Relaxed structures from a DFT study of N on O's site in amorphous In-Ga-Zn oxide (In:Ga:Zn = 1:1:2)

They can include metastable forms and reference structures, such as a clean host or a free molecule. Learned potentials proposed many of the starting structures, and made any amorphous part.

A periodic cell (Ga18In18NO89Zn36, charge +1), relaxed in r2SCAN:
162
Lattice="12.9094 0 0 0 12.9094 0 0 0 12.9094" pbc="T T T"
Ga 9.549 0.127 0.019
O 12.165 7.274 0.001
O 7.403 9.024 -0.001
O 5.941 6.083 0.084
Ga 7.722 2.77 0.186
O 4.448 3.492 0.245
Ga 9.176 8.537 0.195
O 6.606 1.314 0.328
O 9.088 6.761 0.332
O 2.748 10.351 0.363
Zn 3.931 11.821 0.418
O 2.562 7.138 0.529
In 10.777 5.609 0.579
Ga 3.544 8.736 0.611
O 12.786 4.629 0.689
O 5.857 11.615 0.716
O 0.864 0.154 0.786
Ga 11.992 8.866 0.975
Zn 7.565 5.957 1.109
O 3.66 0.693 1.164
Zn 12.385 11.851 1.209
Zn 6.332 9.843 1.378
In 0.779 6.562 1.481
O 10.263 9.172 1.539
N 7.918 4.048 1.572
O 9.13 12.217 1.581
O 9.417 4.19 1.788
Zn 5.336 1.453 1.865
In 3.368 4.018 1.948
Ga 2.029 0.823 2.005
O 1.713 2.648 1.975
O 4.751 8.867 1.97
Zn 7.247 12.303 1.97
O 0.308 8.443 2.264
In 0.154 3.76 2.623
O 11.396 6.231 2.648
O 1.728 5.258 2.864
O 7.043 6.537 2.941
O 7.439 10.417 2.921
O 11.944 11.02 2.924
Zn 6.484 4.537 3.024
O 4.605 5.352 3.018
In 9.546 10.537 2.963
O 4.393 2.617 3.078
O 6.548 0.681 3.172
In 5.115 7.361 3.29
Zn 10.038 4.854 3.471
O 2.094 0.012 3.623
Zn 0.36 9.717 3.666
O 12.168 1.097 3.775
O 11.72 3.992 4.088
Ga 7.469 1.675 4.326
Ga 11.665 12.278 4.253
O 9.024 2.608 4.392
Zn 3.016 5.567 4.388
In 11.319 7.297 4.43
O 9.591 8.662 4.407
Zn 7.939 7.307 4.473
O 9.885 11.968 4.477
Zn 6.512 10.251 4.602
Zn 3.114 11.639 4.625
O 6.448 3.337 4.665
O 1.811 10.216 4.725
Zn 1.005 0.932 4.844
In 10.972 2.309 4.933
Ga 4.563 2.839 4.881
O 8.993 5.666 4.886
O 3.537 7.324 4.922
O 6.156 8.325 4.888
O 4.99 11.383 5.007
O 12.899 8.358 5.271
O 3.318 4.055 5.43
Zn 8.041 4.035 5.469
Zn 1.984 8.384 5.502
O 7.332 0.589 5.827
O 12.601 12.256 5.837
Ga 5.57 0 5.863
O 4.511 1.448 6.022
Zn 8.819 12.273 6.04
O 7.874 10.496 6.118
Ga 9.108 9.107 6.187
O 1.279 2.011 6.289
O 11.097 6.541 6.402
Zn 0.957 10.872 6.431
In 4.917 7.996 6.562
O 8.233 7.554 6.713
O 2.643 11.939 6.712
O 11.019 2.13 6.946
Zn 2.171 3.595 6.862
Ga 9.401 6.039 6.909
O 3.12 9.16 6.984
O 8.866 4.213 7.14
O 10.593 9.371 7.196
Zn 11.646 0.298 7.311
Zn 1.966 0.702 7.503
In 12.146 7.987 7.54
Ga 3.963 10.878 7.516
O 5.423 12.204 7.624
O 9.832 12.584 7.646
O 5.809 6.529 7.795
O 1.125 7.154 7.847
O 5.451 9.592 7.893
Zn 6.907 10.845 7.861
Ga 9.939 3.087 8.061
O 0.391 10.053 8.135
O 3.204 4.916 8.249
Zn 10.303 10.714 8.433
O 0.194 0.52 8.55
Zn 5.151 0.984 8.6
O 1.239 3.555 8.643
Zn 7.489 7.229 8.642
O 9.151 6.226 8.815
In 2.001 8.828 8.815
Zn 1.286 5.522 8.852
Ga 4.514 5.948 8.914
O 8.393 10.824 9.038
O 3.15 0.922 9.052
O 5.214 2.849 9.125
Zn 12.856 2.334 9.211
O 11.14 3.962 9.166
Zn 0.06 11.633 9.345
O 3.7 7.605 9.425
O 3.333 10.736 9.364
In 8.816 0.012 9.518
O 9.134 2.168 9.513
O 11.767 7.078 9.532
In 3.219 3.205 9.623
O 6.799 0.689 9.834
Ga 10.594 5.709 9.801
O 11.109 11.611 9.886
Zn 6.933 2.629 9.992
In 4.958 9.307 10.012
O 6.873 8.194 10.199
Ga 2.956 12.405 10.23
O 4.39 5.277 10.699
O 6.062 10.862 10.754
O 1.223 5.661 10.903
O 1.461 8.592 10.879
In 7.944 10.022 10.926
O 1.249 12.03 10.911
In 10.448 2.928 11.089
Zn 12.863 7.309 11.069
O 12.449 2.322 11.183
O 2.278 2.767 11.417
In 2.937 6.864 11.351
O 10.49 4.954 11.512
O 4.113 0.044 11.559
O 7.017 3.681 11.582
O 9.812 9.375 11.594
Zn 11.055 10.857 11.627
O 8.524 12.237 11.563
In 6.3 12.691 11.742
Zn 0.763 3.916 11.863
O 4.442 8.378 11.909
Zn 1.365 10.277 11.932
Zn 0.15 0.623 11.956
Zn 6.317 7.611 11.992
Ga 5.466 4.593 12.068
Zn 3.555 1.804 12.437
O 9.344 1.968 12.583
O 11.306 12.634 12.6
O 12.531 10.253 12.836

A periodic cell (Ga18In18NO89Zn36, charge +1), relaxed in HSE06:
162
Lattice="12.9094 0 0 0 12.9094 0 0 0 12.9094" pbc="T T T"
Ga 9.544 0.135 0.01
O 12.164 7.274 0.005
O 7.404 9.028 0
O 5.963 6.098 0.084
Ga 7.72 2.781 0.179
O 4.42 3.53 0.242
Ga 9.171 8.542 0.191
O 6.585 1.34 0.291
O 9.103 6.77 0.35
O 2.766 10.356 0.362
Zn 3.938 11.84 0.414
O 2.56 7.156 0.504
In 10.779 5.616 0.59
Ga 3.554 8.741 0.605
O 12.794 4.65 0.695
O 5.863 11.631 0.717
O 0.836 0.185 0.807
Ga 11.991 8.864 0.978
Zn 7.573 5.965 1.121
O 3.645 0.714 1.158
Zn 12.376 11.855 1.211
Zn 6.327 9.851 1.374
In 0.799 6.574 1.455
O 10.262 9.181 1.529
N 7.932 4.049 1.568
O 9.138 12.211 1.566
O 9.399 4.194 1.783
Zn 5.335 1.446 1.857
Ga 2.021 0.835 2.009
O 1.72 2.663 2.025
In 3.377 4.015 1.965
O 4.76 8.843 1.963
Zn 7.261 12.296 1.977
O 0.313 8.428 2.249
In 0.17 3.803 2.618
O 11.376 6.222 2.668
O 1.737 5.279 2.844
O 7.446 10.414 2.917
In 9.543 10.529 2.948
O 11.947 11.009 2.928
Zn 6.484 4.53 3.026
O 4.6 5.367 3.013
O 7.037 6.526 2.96
O 6.587 0.715 3.136
O 4.434 2.643 3.08
In 5.124 7.361 3.299
Zn 10.039 4.83 3.473
O 2.107 0.015 3.617
Zn 0.354 9.691 3.664
O 12.137 1.062 3.798
O 11.733 3.965 4.072
Ga 7.476 1.682 4.326
Ga 11.65 12.247 4.265
O 9.038 2.598 4.416
Zn 3.029 5.57 4.383
In 11.312 7.279 4.445
O 9.596 8.641 4.413
Zn 7.945 7.282 4.489
O 9.879 11.92 4.477
Zn 6.521 10.24 4.603
Zn 3.114 11.619 4.61
O 6.465 3.341 4.675
O 1.808 10.201 4.719
Zn 0.98 0.9 4.833
In 10.983 2.306 4.936
Ga 4.581 2.849 4.887
O 9.003 5.643 4.902
O 3.547 7.324 4.929
O 6.148 8.32 4.897
O 5.005 11.404 4.954
O 12.895 8.336 5.254
O 3.329 4.058 5.43
Zn 8.057 4.018 5.5
Zn 1.987 8.378 5.501
O 7.333 0.568 5.799
O 12.586 12.233 5.844
Ga 5.572 12.902 5.849
O 4.552 1.462 6.028
Zn 8.818 12.256 6.038
O 7.883 10.474 6.125
Ga 9.118 9.088 6.187
O 1.299 1.982 6.268
O 11.093 6.54 6.413
Zn 0.962 10.862 6.425
In 4.91 8 6.563
O 8.24 7.54 6.714
O 2.652 11.926 6.703
Zn 2.154 3.578 6.832
O 11.022 2.128 6.94
Ga 9.403 6.029 6.922
O 3.121 9.154 6.991
O 8.876 4.206 7.169
O 10.584 9.353 7.218
Zn 11.637 0.294 7.316
Zn 1.958 0.68 7.5
Ga 3.955 10.876 7.531
In 12.132 7.977 7.556
O 5.419 12.196 7.603
O 9.818 12.581 7.655
O 5.786 6.544 7.799
Zn 6.902 10.831 7.849
O 1.102 7.157 7.859
O 5.438 9.591 7.896
Ga 9.96 3.081 8.074
O 0.408 10.039 8.129
O 3.197 4.922 8.27
Zn 10.273 10.71 8.446
O 0.194 0.506 8.549
Zn 5.139 0.993 8.564
O 1.242 3.544 8.618
Zn 7.481 7.22 8.645
O 9.142 6.223 8.826
In 1.997 8.818 8.808
Zn 1.29 5.517 8.853
Ga 4.502 5.961 8.923
O 3.148 0.915 9.046
O 5.186 2.859 9.105
O 8.37 10.847 9.052
Zn 12.881 2.316 9.224
O 11.134 3.976 9.181
Zn 0.078 11.617 9.346
O 3.693 7.622 9.426
O 3.34 10.743 9.371
In 8.786 0.027 9.508
O 9.187 2.141 9.521
O 11.744 7.082 9.544
In 3.205 3.199 9.598
O 6.786 0.71 9.827
Ga 10.58 5.71 9.816
O 11.14 11.567 9.88
Zn 6.872 2.644 10.01
In 4.957 9.319 10.011
O 6.868 8.214 10.193
Ga 2.963 12.411 10.235
O 4.405 5.325 10.71
O 6.056 10.865 10.774
O 1.232 5.673 10.9
O 1.459 8.598 10.869
In 7.932 10.032 10.929
O 1.263 12.032 10.916
In 10.454 2.931 11.093
Zn 12.864 7.312 11.065
O 12.448 2.327 11.184
In 2.935 6.884 11.34
O 2.289 2.781 11.393
O 10.489 4.949 11.529
O 8.516 12.261 11.55
O 4.119 0.057 11.556
O 6.998 3.696 11.585
O 9.787 9.389 11.595
Zn 11.056 10.85 11.626
In 6.299 12.699 11.736
Zn 0.77 3.926 11.85
O 4.439 8.391 11.899
Zn 1.369 10.277 11.942
Zn 0.133 0.616 11.963
Zn 6.31 7.628 11.987
Ga 5.458 4.62 12.08
Zn 3.566 1.826 12.429
O 9.343 1.976 12.581
O 11.295 12.629 12.596
O 12.532 10.251 12.845

A periodic cell (Ga18In18NO89Zn36, net moment 1 μB), relaxed in r2SCAN:
162
Lattice="12.9094 0 0 0 12.9094 0 0 0 12.9094" pbc="T T T"
Ga 9.516 0.135 0.046
O 6.125 6.002 0.136
O 7.478 8.895 0.092
Ga 7.594 2.744 0.175
Ga 9.267 8.401 0.236
O 6.439 1.34 0.279
O 4.315 3.576 0.27
O 2.81 10.398 0.313
O 0.377 4.817 0.514
O 2.665 7.187 0.525
Zn 3.934 11.898 0.466
In 11.131 5.58 0.581
Ga 3.599 8.793 0.639
O 9.289 6.633 0.679
O 0.816 0.17 0.783
O 5.855 11.635 0.773
Ga 12.064 8.91 0.959
O 3.604 0.781 1.199
Zn 7.637 5.939 1.255
Zn 12.345 11.857 1.25
Zn 6.375 9.845 1.384
O 10.322 9.184 1.529
In 0.943 6.701 1.569
O 9.104 12.227 1.599
O 10.927 3.742 1.656
N 7.612 3.877 1.724
Zn 5.285 1.47 1.909
Ga 1.943 0.85 2.024
In 3.215 4.05 1.99
O 4.802 8.867 2
O 0.548 8.694 2.109
Zn 7.234 12.313 2.071
O 1.623 2.651 2.223
In 12.885 3.924 2.487
O 11.983 6.212 2.513
Zn 9.368 4.005 2.664
Zn 6.11 4.352 2.922
O 1.766 5.298 2.929
O 7.418 10.467 2.944
O 4.513 5.471 3.008
O 7.03 6.511 2.995
In 9.55 10.52 2.976
O 11.875 11.043 2.98
O 6.651 0.868 3.126
O 4.558 2.836 3.102
In 5.141 7.409 3.414
O 2.05 12.842 3.597
O 12.075 1.176 3.822
Zn 0.102 9.473 3.789
Zn 8.51 7.221 3.859
O 9.131 2.675 4.218
O 9.456 5.498 4.156
O 9.481 8.744 4.348
Ga 11.558 12.356 4.264
Ga 7.517 1.771 4.412
Zn 2.974 5.593 4.433
O 12.3 4.209 4.514
In 11.565 6.23 4.546
O 9.79 12.001 4.47
Zn 6.464 10.258 4.612
Zn 2.973 11.491 4.643
Zn 0.956 0.916 4.752
O 6.558 3.438 4.758
O 1.588 10.105 4.828
O 4.922 11.453 4.886
In 11.13 2.621 4.958
Ga 4.644 2.933 4.963
O 3.479 7.319 5.037
O 6.04 8.422 4.978
Zn 8.263 4.335 5.193
O 12.792 7.952 5.181
O 3.336 4.081 5.495
Zn 1.861 8.27 5.631
Ga 5.527 0.007 5.809
O 7.311 0.599 5.816
O 12.499 12.272 5.849
O 4.533 1.495 6.021
Ga 9.004 9.018 6.114
Zn 8.776 12.24 6.055
O 7.823 10.473 6.153
O 1.144 1.939 6.25
Zn 0.854 10.912 6.466
O 11.043 6.294 6.6
In 4.85 8.024 6.618
Zn 2.01 3.542 6.705
O 2.588 11.945 6.704
O 8.249 7.467 6.813
O 10.812 2.129 6.895
O 8.837 4.291 7.011
O 3.078 9.225 7.024
O 10.511 9.307 7.145
Zn 11.562 0.354 7.277
Ga 9.371 6.065 7.253
In 12.094 7.954 7.406
Zn 1.855 0.678 7.499
Ga 3.914 10.909 7.553
O 5.398 12.203 7.572
O 1.129 7.241 7.733
O 9.783 12.549 7.667
O 5.781 6.573 7.848
Zn 6.89 10.829 7.878
O 5.412 9.616 7.962
Ga 9.827 3.129 8.052
O 0.308 10.101 8.166
O 3.234 4.953 8.302
Zn 10.249 10.654 8.4
O 1.199 3.595 8.503
O 0.092 0.579 8.556
Zn 5.161 0.968 8.571
Zn 1.351 5.588 8.741
Zn 7.423 7.271 8.698
In 1.942 8.898 8.824
O 3.124 0.922 8.992
Ga 4.51 6.005 8.986
O 5.229 2.822 9.117
O 9.038 6.133 9.077
O 8.356 10.78 9.086
Zn 12.798 2.427 9.194
O 11.074 3.953 9.156
O 3.653 7.666 9.434
O 3.314 10.796 9.401
Zn 12.875 11.699 9.369
O 9.054 2.206 9.521
In 3.201 3.164 9.471
O 11.76 7.083 9.468
In 8.816 12.883 9.546
O 6.787 0.646 9.837
Ga 10.642 5.705 9.867
O 11.009 11.581 9.887
Zn 6.944 2.602 9.988
In 4.931 9.336 10.052
Ga 2.913 12.463 10.244
O 6.851 8.2 10.263
O 1.258 5.748 10.741
O 4.45 5.421 10.778
O 1.449 8.668 10.883
O 6.063 10.824 10.87
O 1.202 12.089 10.901
Zn 12.86 7.364 11.011
In 7.95 9.983 10.995
In 10.424 2.936 11.144
O 12.427 2.349 11.155
O 2.31 2.751 11.286
In 2.909 6.933 11.357
O 4.084 0.084 11.569
O 6.956 3.674 11.591
O 10.549 4.964 11.56
O 9.813 9.287 11.617
Zn 11.008 10.844 11.641
O 8.504 12.214 11.595
Zn 0.934 4.005 11.781
In 6.277 12.679 11.758
O 4.495 8.384 11.939
Zn 0.087 0.663 11.968
Zn 6.307 7.577 12.042
Zn 1.36 10.349 11.958
Ga 5.423 4.6 12.113
Zn 3.564 1.857 12.419
O 9.223 1.966 12.572
O 11.263 12.659 12.601
O 12.19 7.372 12.832
O 12.512 10.33 12.806

A periodic cell (Ga18In18NO89Zn36, net moment 1 μB), relaxed in HSE06:
162
Lattice="12.9094 0 0 0 12.9094 0 0 0 12.9094" pbc="T T T"
Ga 9.513 0.131 0.039
O 6.13 6.02 0.139
O 7.477 8.883 0.094
O 6.409 1.356 0.233
Ga 7.591 2.732 0.154
Ga 9.267 8.403 0.234
O 4.304 3.603 0.273
O 2.81 10.408 0.333
O 0.381 4.829 0.512
O 2.643 7.214 0.51
Zn 3.939 11.912 0.466
In 11.136 5.579 0.581
Ga 3.594 8.802 0.641
O 9.303 6.638 0.686
O 0.797 0.186 0.8
O 5.86 11.64 0.763
Ga 12.057 8.902 0.963
O 3.596 0.798 1.193
Zn 7.624 6.03 1.262
Zn 12.342 11.851 1.252
Zn 6.372 9.848 1.378
O 10.316 9.189 1.524
In 0.944 6.696 1.566
O 9.106 12.215 1.586
N 7.619 3.835 1.733
O 10.945 3.753 1.652
Zn 5.284 1.492 1.896
Ga 1.941 0.863 2.021
In 3.221 4.048 2.001
O 4.806 8.848 1.993
O 0.533 8.672 2.111
Zn 7.238 12.309 2.069
O 1.621 2.664 2.217
In 12.891 3.939 2.479
O 11.998 6.197 2.522
Zn 9.392 3.998 2.674
Zn 6.118 4.395 2.941
O 1.773 5.299 2.917
O 7.414 10.469 2.939
O 4.502 5.491 3.001
O 7.018 6.486 3.028
In 9.537 10.511 2.97
O 11.871 11.032 2.984
O 6.696 0.915 3.065
O 4.563 2.853 3.108
In 5.133 7.414 3.421
O 2.057 12.851 3.587
O 12.049 1.154 3.836
Zn 0.105 9.46 3.788
Zn 8.508 7.188 3.907
O 9.141 2.67 4.236
O 9.471 5.485 4.171
O 9.454 8.747 4.347
Ga 11.543 12.333 4.268
Ga 7.517 1.775 4.396
Zn 2.983 5.592 4.427
O 12.296 4.189 4.504
O 9.783 11.97 4.468
In 11.583 6.208 4.551
Zn 6.467 10.256 4.615
Zn 2.976 11.488 4.626
Zn 0.929 0.888 4.744
O 6.568 3.44 4.754
O 1.589 10.097 4.824
O 4.931 11.47 4.86
In 11.134 2.608 4.96
Ga 4.655 2.946 4.965
O 3.478 7.317 5.044
O 6.014 8.425 4.981
Zn 8.281 4.31 5.215
O 12.79 7.932 5.186
O 3.351 4.091 5.505
Zn 1.861 8.27 5.631
Ga 5.521 0.006 5.808
O 7.304 0.582 5.774
O 12.487 12.259 5.847
O 4.558 1.507 6.014
Ga 9.014 9.011 6.117
Zn 8.771 12.234 6.052
O 1.168 1.913 6.234
O 7.829 10.46 6.165
Zn 0.86 10.91 6.46
O 11.045 6.288 6.595
In 4.837 8.03 6.619
Zn 1.998 3.525 6.675
O 2.598 11.934 6.696
O 8.261 7.45 6.797
O 10.822 2.134 6.894
O 8.846 4.288 7.032
O 3.075 9.22 7.033
O 10.51 9.285 7.162
Zn 11.557 0.351 7.28
Ga 9.382 6.059 7.26
In 12.089 7.934 7.41
Zn 1.859 0.661 7.497
Ga 3.908 10.907 7.563
O 5.394 12.201 7.563
O 1.114 7.24 7.749
O 9.768 12.552 7.676
O 5.759 6.59 7.85
Zn 6.883 10.819 7.875
O 5.397 9.619 7.962
Ga 9.84 3.122 8.06
O 0.327 10.096 8.159
O 3.239 4.957 8.339
Zn 10.23 10.649 8.406
O 0.097 0.565 8.549
O 1.212 3.584 8.486
Zn 5.161 0.967 8.572
Zn 7.417 7.256 8.694
Zn 1.361 5.581 8.752
In 1.936 8.889 8.821
O 3.124 0.916 8.994
Ga 4.504 6.022 9.004
O 5.219 2.824 9.113
O 9.038 6.142 9.076
O 8.344 10.791 9.094
Zn 12.829 2.408 9.206
O 11.064 3.961 9.168
O 3.649 7.684 9.44
O 3.322 10.802 9.404
Zn 12.889 11.685 9.37
O 9.073 2.192 9.524
In 3.2 3.155 9.452
O 11.749 7.074 9.476
In 8.797 12.888 9.542
O 6.785 0.656 9.839
Ga 10.631 5.703 9.88
O 11.031 11.551 9.882
Zn 6.926 2.614 9.994
In 4.929 9.346 10.049
Ga 2.916 12.463 10.248
O 6.843 8.212 10.251
O 1.275 5.765 10.747
O 4.477 5.478 10.8
O 1.445 8.676 10.873
O 6.068 10.822 10.871
O 1.212 12.086 10.905
Zn 12.862 7.367 11.012
In 7.943 9.978 10.989
O 12.416 2.335 11.147
In 10.429 2.935 11.142
O 2.331 2.772 11.271
In 2.911 6.958 11.356
O 4.089 0.084 11.565
O 6.951 3.689 11.596
O 10.541 4.955 11.567
O 9.793 9.293 11.618
Zn 11.009 10.835 11.639
O 8.502 12.225 11.581
In 6.277 12.674 11.75
Zn 0.969 4.029 11.786
O 4.479 8.414 11.933
Zn 0.067 0.656 11.981
Zn 6.284 7.591 12.03
Zn 1.363 10.348 11.97
Ga 5.426 4.623 12.13
Zn 3.583 1.872 12.41
O 9.225 1.963 12.563
O 11.254 12.646 12.601
O 12.175 7.37 12.834
O 12.511 10.32 12.814

A periodic cell (Ga18In18NO89Zn36, charge -1), relaxed in r2SCAN:
162
Lattice="12.9094 0 0 0 12.9094 0 0 0 12.9094" pbc="T T T"
Ga 9.489 0.141 0.029
Ga 7.493 2.737 0.129
O 6.097 6.035 0.132
O 7.475 8.934 0.067
O 6.364 1.308 0.24
Ga 9.247 8.395 0.248
O 4.295 3.589 0.27
O 2.792 10.383 0.337
O 0.355 4.824 0.534
O 2.637 7.188 0.53
Zn 3.911 11.891 0.472
In 11.09 5.569 0.59
Ga 3.597 8.779 0.635
O 9.276 6.633 0.652
O 5.831 11.604 0.748
O 0.795 0.183 0.795
Ga 12.037 8.917 0.975
O 3.583 0.77 1.206
Zn 7.686 5.732 1.217
Zn 12.332 11.862 1.256
Zn 6.364 9.826 1.38
O 10.297 9.22 1.527
O 10.979 3.657 1.586
In 0.907 6.7 1.583
O 9.074 12.281 1.608
N 7.588 3.79 1.667
Zn 5.281 1.462 1.913
Ga 1.928 0.862 2.033
In 3.205 4.049 1.998
O 4.795 8.852 2.002
Zn 7.192 12.303 2.04
O 0.504 8.683 2.142
O 1.604 2.661 2.245
Zn 9.315 3.345 2.294
In 12.87 3.941 2.522
O 11.934 6.167 2.558
Zn 6.135 4.292 2.867
O 1.763 5.313 2.945
O 7.403 10.472 2.931
O 4.534 5.431 3.01
O 7.082 6.485 2.961
In 9.535 10.56 2.985
O 11.866 11.069 2.993
O 4.515 2.797 3.101
O 6.573 0.78 3.181
In 5.2 7.36 3.363
O 2.025 12.863 3.614
Zn 0.078 9.487 3.815
O 12.072 1.216 3.856
Zn 8.372 7.333 3.978
O 9.133 2.63 4.175
Ga 11.565 12.387 4.277
Ga 7.491 1.742 4.393
Zn 3.006 5.601 4.432
O 9.459 8.839 4.358
O 12.238 4.223 4.528
O 9.787 12.065 4.466
In 11.561 6.263 4.624
Zn 6.469 10.246 4.609
Zn 2.96 11.512 4.649
O 6.549 3.393 4.741
Zn 0.961 0.979 4.769
O 9.362 5.849 4.823
O 1.584 10.122 4.827
O 6.11 8.377 4.944
O 4.907 11.415 4.907
In 11.097 2.637 5.013
Ga 4.641 2.917 4.953
O 3.509 7.335 5.018
Zn 8.245 4.312 5.071
O 12.805 7.98 5.2
O 3.364 4.09 5.496
Zn 1.881 8.286 5.615
O 7.305 0.606 5.83
Ga 5.531 12.899 5.79
O 12.501 12.286 5.862
O 4.524 1.47 6.008
Ga 9.032 9.087 6.139
Zn 8.781 12.269 6.062
O 7.815 10.517 6.154
O 1.199 1.981 6.272
Zn 0.849 10.915 6.471
In 4.891 8.017 6.589
O 11.186 6.253 6.729
O 2.581 11.946 6.714
Zn 2.073 3.579 6.765
O 10.847 2.122 6.945
O 8.847 4.201 6.925
O 8.294 7.567 6.875
Ga 9.377 6.031 6.97
O 3.091 9.21 7.014
O 10.568 9.382 7.124
Zn 11.566 0.343 7.303
Zn 1.857 0.688 7.511
In 12.095 7.976 7.477
Ga 3.916 10.899 7.539
O 5.389 12.198 7.562
O 9.776 12.566 7.684
O 5.795 6.574 7.85
O 1.13 7.246 7.777
O 5.418 9.61 7.94
Zn 6.886 10.837 7.885
Ga 9.803 3.142 8.054
O 0.325 10.107 8.18
O 3.215 4.954 8.272
Zn 10.255 10.677 8.419
Zn 5.125 0.979 8.52
O 0.1 0.586 8.572
O 1.202 3.594 8.551
Zn 7.505 7.217 8.697
Zn 1.33 5.587 8.762
In 1.959 8.899 8.832
O 9.06 6.02 8.898
O 3.117 0.917 9.009
O 5.196 2.833 9.047
Ga 4.504 5.995 8.96
O 8.361 10.789 9.083
Zn 12.75 2.447 9.186
O 11.089 3.913 9.163
O 3.657 7.652 9.434
O 3.316 10.779 9.392
Zn 12.885 11.701 9.379
O 9.025 2.216 9.525
In 3.194 3.186 9.515
O 11.727 7.118 9.519
In 8.779 12.905 9.54
O 6.75 0.65 9.815
Ga 10.618 5.698 9.79
Zn 6.903 2.613 9.936
O 11.025 11.584 9.904
In 4.952 9.297 10.03
O 6.876 8.173 10.248
Ga 2.906 12.445 10.24
O 4.389 5.368 10.745
O 1.244 5.739 10.763
O 6.066 10.812 10.819
O 1.443 8.656 10.89
O 1.201 12.076 10.916
Zn 12.847 7.348 11.045
In 7.956 9.972 10.983
O 12.406 2.351 11.173
In 10.4 2.955 11.152
O 2.294 2.739 11.317
In 2.904 6.923 11.36
O 6.883 3.667 11.535
O 10.542 4.989 11.526
O 4.061 0.063 11.576
O 9.816 9.285 11.626
O 8.481 12.216 11.583
Zn 11.004 10.838 11.651
In 6.243 12.656 11.728
Zn 0.903 3.992 11.801
O 4.485 8.383 11.929
Zn 0.073 0.67 11.975
Zn 6.328 7.581 12.046
Zn 1.355 10.331 11.966
Ga 5.401 4.639 12.122
Zn 3.574 1.853 12.433
O 9.178 1.971 12.563
O 11.242 12.657 12.612
O 12.51 10.331 12.822
O 12.187 7.366 12.873

A periodic cell (Ga18In18NO89Zn36, charge -1), relaxed in HSE06:
162
Lattice="12.9094 0 0 0 12.9094 0 0 0 12.9094" pbc="T T T"
Ga 9.485 0.143 0.022
Ga 7.497 2.742 0.124
O 6.122 6.045 0.129
O 7.475 8.933 0.065
O 6.355 1.323 0.212
Ga 9.242 8.395 0.244
O 4.287 3.617 0.275
O 2.798 10.393 0.35
O 0.356 4.833 0.53
O 2.62 7.213 0.516
Zn 3.917 11.907 0.467
In 11.096 5.568 0.592
Ga 3.595 8.787 0.64
O 9.294 6.638 0.659
O 5.835 11.615 0.744
O 0.774 0.203 0.813
Ga 12.029 8.911 0.976
O 3.575 0.79 1.196
Zn 7.698 5.737 1.218
Zn 12.327 11.858 1.258
Zn 6.359 9.833 1.374
O 10.29 9.219 1.521
O 10.989 3.675 1.6
In 0.909 6.697 1.576
O 9.077 12.272 1.595
N 7.597 3.791 1.661
Zn 5.281 1.476 1.901
Ga 1.927 0.877 2.031
In 3.216 4.049 2.01
O 4.803 8.831 1.996
Zn 7.2 12.3 2.045
O 0.49 8.664 2.14
O 1.606 2.676 2.243
Zn 9.322 3.339 2.299
In 12.88 3.96 2.514
O 11.955 6.15 2.568
Zn 6.151 4.308 2.877
O 1.779 5.319 2.926
O 7.401 10.472 2.927
O 4.539 5.443 3.015
O 7.085 6.474 2.979
In 9.523 10.547 2.977
O 11.858 11.055 2.996
O 6.597 0.811 3.145
O 4.524 2.812 3.106
In 5.214 7.36 3.368
O 2.036 12.868 3.601
Zn 0.08 9.466 3.814
O 12.042 1.187 3.86
Zn 8.409 7.291 3.984
O 9.135 2.629 4.185
Ga 11.542 12.359 4.279
Ga 7.486 1.749 4.387
Zn 3.018 5.603 4.427
O 9.443 8.838 4.353
O 12.252 4.201 4.523
O 9.774 12.032 4.462
In 11.584 6.235 4.634
Zn 6.469 10.243 4.61
Zn 2.959 11.504 4.638
O 6.554 3.397 4.746
Zn 0.928 0.932 4.759
O 9.397 5.819 4.821
O 1.58 10.112 4.826
O 4.914 11.433 4.881
In 11.102 2.626 4.998
Ga 4.646 2.929 4.955
O 3.502 7.329 5.035
O 6.07 8.387 4.952
Zn 8.261 4.294 5.108
O 12.801 7.956 5.203
O 3.357 4.089 5.5
Zn 1.877 8.281 5.623
O 7.299 0.594 5.802
Ga 5.524 12.899 5.788
O 12.486 12.272 5.858
O 4.543 1.481 5.999
Ga 9.04 9.074 6.135
Zn 8.774 12.26 6.06
O 7.821 10.501 6.162
O 1.19 1.941 6.255
Zn 0.851 10.912 6.469
In 4.87 8.023 6.594
Zn 2.029 3.551 6.715
O 11.194 6.241 6.732
O 2.585 11.938 6.707
O 10.833 2.126 6.923
O 8.304 7.547 6.858
O 8.842 4.206 6.959
Ga 9.392 6.026 6.987
O 3.086 9.213 7.025
O 10.562 9.355 7.143
Zn 11.557 0.349 7.3
Zn 1.847 0.67 7.514
In 12.087 7.957 7.487
Ga 3.908 10.9 7.551
O 5.384 12.194 7.552
O 9.764 12.565 7.69
O 1.117 7.255 7.791
O 5.774 6.594 7.853
O 5.402 9.612 7.946
Zn 6.879 10.822 7.878
Ga 9.813 3.133 8.059
O 0.339 10.108 8.178
O 3.227 4.964 8.312
Zn 10.236 10.67 8.424
Zn 5.124 0.973 8.523
O 1.213 3.589 8.518
O 0.091 0.582 8.57
Zn 7.496 7.211 8.689
Zn 1.352 5.588 8.767
In 1.952 8.902 8.833
O 9.065 6.035 8.907
O 3.113 0.912 9.007
O 5.188 2.83 9.044
Ga 4.503 6.02 8.985
O 8.346 10.799 9.092
Zn 12.771 2.446 9.195
O 11.084 3.912 9.169
O 3.651 7.677 9.443
O 3.322 10.789 9.399
Zn 12.89 11.696 9.384
O 9.046 2.2 9.528
In 3.192 3.176 9.479
O 11.721 7.107 9.528
In 8.763 12.906 9.536
O 6.748 0.656 9.816
Ga 10.612 5.693 9.804
Zn 6.888 2.619 9.941
O 11.038 11.559 9.9
In 4.952 9.311 10.032
O 6.869 8.187 10.239
Ga 2.907 12.449 10.245
O 4.422 5.438 10.774
O 1.261 5.756 10.764
O 6.069 10.812 10.833
O 1.441 8.666 10.884
O 1.208 12.079 10.921
Zn 12.851 7.351 11.046
In 7.948 9.97 10.98
In 10.407 2.95 11.149
O 12.403 2.348 11.168
O 2.322 2.769 11.292
In 2.906 6.951 11.359
O 6.873 3.672 11.538
O 10.539 4.975 11.533
O 4.067 0.07 11.57
O 9.796 9.29 11.626
O 8.481 12.232 11.571
Zn 11.001 10.833 11.651
In 6.246 12.657 11.725
Zn 0.932 4.013 11.799
O 4.478 8.407 11.93
Zn 0.053 0.665 11.987
Zn 6.313 7.596 12.042
Zn 1.356 10.333 11.98
Ga 5.405 4.658 12.134
Zn 3.589 1.872 12.421
O 9.185 1.976 12.562
O 11.232 12.649 12.612
O 12.506 10.324 12.83
O 12.18 7.362 12.876
